Relaxed crystal structures

LiAuAl2Te4 (I-4), relaxed in r2SCAN:
{"group": "I-4", "cell": {"a": 6.307, "c": 12.031}, "sites": [["Au", "2a", 0, 0, 0], ["Li", "2c", 0, 0.5, 0.25], ["Al", "2b", 0, 0, 0.5], ["Al", "2d", 0, 0.5, 0.75], ["Te", "8g", 0.2655, 0.2515, 0.1261]]}

K4GeSi2Te6 (C2), relaxed in r2SCAN:
{"group": "C2", "cell": {"a": 7.758, "b": 13.518, "c": 9.083, "beta": 107.09}, "sites": [["K", "2a", 0, 0, 0], ["K", "2a", 0, 0.3039, 0], ["K", "2a", 0, 0.6487, 0], ["K", "2b", 0, 0.1506, 0.5], ["Ge", "2b", 0, 0.4796, 0.5], ["Si", "4c", 0.0461, 0.8184, 0.6353], ["Te", "4c", 0.1993, 0.653, 0.716], ["Te", "4c", 0.2359, 0.8382, 0.28], ["Te", "4c", 0.2389, 0.4624, 0.2802]]}

Cs4GeSi2Te6 (P1), relaxed in r2SCAN:
{"group": "P1", "cell": {"a": 9.367, "b": 9.582, "c": 9.493, "alpha": 71.49, "beta": 105.93, "gamma": 135.01}, "sites": [["Cs", "1a", 0.3333, 0.6667, 0], ["Cs", "1a", 0.5722, 0.0191, 0.4188], ["Cs", "1a", 0.2122, 0.3478, 0.4778], ["Cs", "1a", 0.8525, 0.5512, 0.6252], ["Ge", "1a", 0.5615, 0.3008, 0.0103], ["Si", "1a", -0.001, -0.1124, 0.1724], ["Si", "1a", 0.9387, -0.0662, 0.9093], ["Te", "1a", 0.3431, 0.2327, 0.2057], ["Te", "1a", 0.7717, -0.1548, 0.3059], ["Te", "1a", 0.0084, 0.6172, 0.258], ["Te", "1a", 0.2379, 0.0292, 0.8235], ["Te", "1a", 0.9013, 0.1795, 0.8005], ["Te", "1a", 0.6089, 0.6136, 0.8228]]}

Rb4GeSi2Te6 (P1), relaxed in r2SCAN:
{"group": "P1", "cell": {"a": 8.683, "b": 7.365, "c": 9.237, "alpha": 89.81, "beta": 106.34, "gamma": 113.56}, "sites": [["Rb", "1a", 0.3333, 0.6667, 0], ["Rb", "1a", 0.4413, -0.0209, 0.5347], ["Rb", "1a", 0.1465, 0.3635, 0.5263], ["Rb", "1a", 0.7466, 0.612, 0.4357], ["Ge", "1a", 0.7202, 0.3462, -0.0003], ["Si", "1a", 0.0088, -0.0133, 0.1203], ["Si", "1a", 0.9097, -0.0458, 0.8522], ["Te", "1a", 0.3148, 0.2467, 0.2293], ["Te", "1a", 0.779, 0.0551, 0.202], ["Te", "1a", 0.0172, 0.6556, 0.1941], ["Te", "1a", 0.1323, -0.0592, 0.7361], ["Te", "1a", 0.8759, 0.2781, 0.7945], ["Te", "1a", 0.6198, 0.6504, 0.7705]]}

K4Ge3Te6 (C2), relaxed in r2SCAN:
{"group": "C2", "cell": {"a": 7.818, "b": 13.604, "c": 9.135, "beta": 107.03}, "sites": [["K", "2a", 0, 0, 0], ["K", "2a", 0, 0.3038, 0], ["K", "2a", 0, 0.6524, 0], ["K", "2b", 0, 0.1514, 0.5], ["Ge", "2b", 0, 0.4816, 0.5], ["Ge", "4c", 0.0476, 0.8196, 0.6403], ["Te", "4c", 0.201, 0.6492, 0.7182], ["Te", "4c", 0.243, 0.8411, 0.2773], ["Te", "4c", 0.2308, 0.4662, 0.2771]]}

Rb4SnSi2Te6 (C2), relaxed in r2SCAN:
{"group": "C2", "cell": {"a": 8.118, "b": 13.927, "c": 9.392, "beta": 106.8}, "sites": [["Rb", "2a", 0, 0, 0], ["Rb", "2a", 0, 0.3012, 0], ["Rb", "2a", 0, 0.6413, 0], ["Rb", "2b", 0, 0.1498, 0.5], ["Sn", "2b", 0, 0.4798, 0.5], ["Si", "4c", 0.0441, 0.8158, 0.6318], ["Te", "4c", 0.1948, 0.6561, 0.7107], ["Te", "4c", 0.2208, 0.8327, 0.2792], ["Te", "4c", 0.249, 0.9556, 0.7176]]}

K4Ge2SiTe6 (P1), relaxed in r2SCAN:
{"group": "P1", "cell": {"a": 7.805, "b": 7.826, "c": 9.115, "alpha": 81.62, "beta": 107.01, "gamma": 119.97}, "sites": [["K", "1a", 0, 0, 0], ["K", "1a", 0.2983, 0.6084, -0.0004], ["K", "1a", 0.6503, 0.2999, -0.0005], ["K", "1a", 0.1493, 0.3027, 0.4958], ["Ge", "1a", 0.4856, 0.9628, 0.5154], ["Ge", "1a", 0.8589, 0.6379, 0.621], ["Si", "1a", 0.7658, 0.6382, 0.3451], ["Te", "1a", 0.8467, 0.2981, 0.7134], ["Te", "1a", 0.598, 0.6815, 0.7194], ["Te", "1a", 0.2312, 0.9302, 0.718], ["Te", "1a", 0.4502, 0.3078, 0.2787], ["Te", "1a", 0.0711, 0.6749, 0.2745], ["Te", "1a", 0.7022, 0.9275, 0.2737]]}

K4Ge2SiTe6 (P1), relaxed in PBEsol:
{"group": "P1", "cell": {"a": 7.691, "b": 7.706, "c": 9.044, "alpha": 81.7, "beta": 106.89, "gamma": 119.93}, "sites": [["K", "1a", 0, 0, 0], ["K", "1a", 0.2993, 0.606, -0.0006], ["K", "1a", 0.6535, 0.3074, -0.001], ["K", "1a", 0.1505, 0.303, 0.4978], ["Ge", "1a", 0.4851, 0.9657, 0.5086], ["Ge", "1a", 0.8622, 0.6396, 0.6273], ["Si", "1a", 0.7681, 0.6394, 0.3502], ["Te", "1a", 0.8442, 0.2923, 0.7148], ["Te", "1a", 0.596, 0.6863, 0.721], ["Te", "1a", 0.2398, 0.9338, 0.721], ["Te", "1a", 0.4523, 0.3003, 0.2828], ["Te", "1a", 0.0802, 0.6833, 0.2777], ["Te", "1a", 0.6947, 0.9282, 0.2769]]}

K4Ge2SiTe6 (P-1), relaxed in r2SCAN:
{"group": "P-1", "cell": {"a": 7.86, "b": 7.765, "c": 18.132, "alpha": 82.23, "beta": 106.22, "gamma": 119.93}, "sites": [["K", "1a", 0, 0, 0], ["K", "1b", 0, 0, 0.5], ["K", "2i", 0.656, 0.3529, -0.0001], ["K", "2i", 0.6972, 0.3473, 0.5011], ["K", "2i", 0.8386, 0.6766, 0.2489], ["Ge", "2i", 0.1797, 0.3389, 0.2576], ["Ge", "2i", 0.5417, 0.0007, 0.3127], ["Si", "2i", 0.4511, -0.0008, 0.1746], ["Te", "2i", 0.5293, 0.6602, 0.3602], ["Te", "2i", 0.2832, 0.0482, 0.3618], ["Te", "2i", 0.9095, 0.2989, 0.3584], ["Te", "2i", 0.1368, 0.6691, 0.1395], ["Te", "2i", 0.7519, 0.0394, 0.1364], ["Te", "2i", 0.3924, 0.2952, 0.1427]]}

K4Ge2SiTe6 (P21), relaxed in r2SCAN:
{"group": "P2_1", "cell": {"a": 7.834, "b": 13.531, "c": 9.108, "beta": 107.08}, "sites": [["K", "2a", 0.7514, 0, 0.0011], ["K", "2a", 0.747, 0.3041, 0.008], ["K", "2a", 0.7497, 0.6508, -0.0099], ["K", "2a", 0.7367, 0.1516, 0.4995], ["Ge", "2a", 0.7658, 0.484, 0.494], ["Ge", "2a", 0.7952, 0.8187, 0.6238], ["Si", "2a", 0.7045, 0.8198, 0.348], ["Te", "2a", 0.9573, 0.6498, 0.711], ["Te", "2a", 0.5166, 0.8405, 0.7224], ["Te", "2a", 0.0169, 0.968, 0.7157], ["Te", "2a", 0.5575, 0.6528, 0.278], ["Te", "2a", 0.9931, 0.8383, 0.2792], ["Te", "2a", 0.493, 0.9618, 0.2688]]}
